Relaxed crystal structures

Ba4Mg(CN2)4F2 (I-4), relaxed in r2SCAN:
{"group": "I-4", "cell": {"a": 10.919, "c": 5.671}, "sites": [["Ba", "8g", 0.3641, 0.1514, 0.9895], ["Mg", "2a", 0, 0, 0], ["C", "8g", 0.1978, 0.083, 0.3826], ["N", "8g", 0.1489, 0.0493, 0.1994], ["N", "8g", 0.2577, 0.1189, 0.5533], ["F", "2c", 0, 0.5, 0.25], ["F", "2d", 0, 0.5, 0.75]]}

CsCa(NO2)3 (R3), relaxed in r2SCAN:
{"group": "R3", "cell": {"a": 7.803, "c": 9.616}, "sites": [["Cs", "3a", 0, 0, 0], ["Ca", "3a", 0, 0, 0.4661], ["N", "9b", 0.1744, 0.7939, 0.3122], ["O", "9b", 0.0088, 0.7756, 0.2835], ["O", "9b", 0.104, 0.3608, 0.4178]]}
